Relaxed surfaces of ScAgS2 (I41/amd)

Miller indices refer to the conventional cell with roughly a = 5.3 Å, c = 11.0 Å. A slab's termination, or an adsorbate's site, needn't be the most stable one. Unless it was free, the lattice is the bulk crystal's, which may come from another functional.

A (001) slab (6 Ag, 12 S and 6 Sc atoms), relaxed in r2SCAN with the first 8 atoms held:
24
Lattice="5.2219 0 0 0 5.2219 0 0 0 30.0016" pbc="T T F"
S 2.611 0 13.229
Sc 0 0 13.556
Ag 2.611 2.611 13.556
S 0 2.611 13.884
S 0 0 16.118
Ag 2.611 0 16.445
Sc 0 2.611 16.445
S 2.611 2.611 16.773
S 0 2.611 7.31
Ag 0 0 7.756
Sc 2.611 2.611 7.986
S 2.611 0 8.104
Ag 0 2.611 9.896
S 2.611 2.611 10.426
Sc 2.611 0 10.712
S 0 0 10.985
S 0 2.611 19.017
Sc 2.611 2.611 19.29
S 2.611 0 19.576
Ag 0 0 20.106
S 2.611 2.611 21.898
Sc 2.611 0 22.016
Ag 0 2.611 22.245
S 0 0 22.691
